Relaxed point defects in ZnHf2Pd3 (P-3m1)

Each is one defect in a periodic cell, named by the atoms that it adds and removes. Nearby atoms may have rearranged, and its site needn't be the most stable one. Unless it was free, the lattice is the bulk crystal's, which may come from another functional.

One Zn vacancy (Hf18Pd27Zn8), relaxed in r2SCAN:
53
Lattice="6.8791 -3.9716 -5.5699 0 7.9432 -5.5699 6.8791 3.9716 5.5699" pbc="T T T"
Pd 6.88 3.972 -9.658
Hf 6.88 1.951 -7.515
Hf 5.13 4.982 -7.515
Hf 8.63 4.982 -7.515
Pd 6.88 -0.748 -6.807
Pd 2.792 6.332 -6.807
Pd 10.968 6.332 -6.807
Pd 4.521 2.61 -6.491
Pd 9.239 2.61 -6.491
Pd 6.88 6.696 -6.491
Zn 4.557 0.052 -5.567
Zn 9.203 0.052 -5.567
Zn 2.324 3.92 -5.567
Zn 11.436 3.92 -5.567
Zn 4.647 7.943 -5.567
Zn 9.113 7.943 -5.567
Zn 6.88 3.972 -5.389
Pd 6.88 1.373 -4.583
Pd 4.629 5.271 -4.583
Pd 9.131 5.271 -4.583
Hf 6.88 -1.343 -4.234
Hf 2.277 6.629 -4.234
Hf 11.483 6.629 -4.234
Hf 4.539 2.62 -3.744
Hf 9.221 2.62 -3.744
Hf 6.88 6.675 -3.744
Pd 4.6 0.022 -2.782
Pd 9.16 0.022 -2.782
Pd 2.319 3.972 -2.782
Pd 6.88 3.972 -2.782
Pd 11.441 3.972 -2.782
Pd 4.6 7.922 -2.782
Pd 9.16 7.922 -2.782
Hf 6.88 1.268 -1.82
Hf 4.539 5.324 -1.82
Hf 9.221 5.324 -1.82
Hf 2.277 1.314 -1.329
Hf 11.483 1.314 -1.329
Hf 6.88 9.287 -1.329
Pd 4.629 2.672 -0.98
Pd 9.131 2.672 -0.98
Pd 6.88 6.571 -0.98
Zn 6.88 3.972 -0.174
Pd 6.88 1.248 0.928
Pd 4.521 5.334 0.928
Pd 9.239 5.334 0.928
Pd 2.792 1.612 1.244
Pd 10.968 1.612 1.244
Pd 6.88 8.692 1.244
Hf 5.13 2.962 1.951
Hf 8.63 2.962 1.951
Hf 6.88 5.992 1.951
Pd 6.88 3.972 4.095
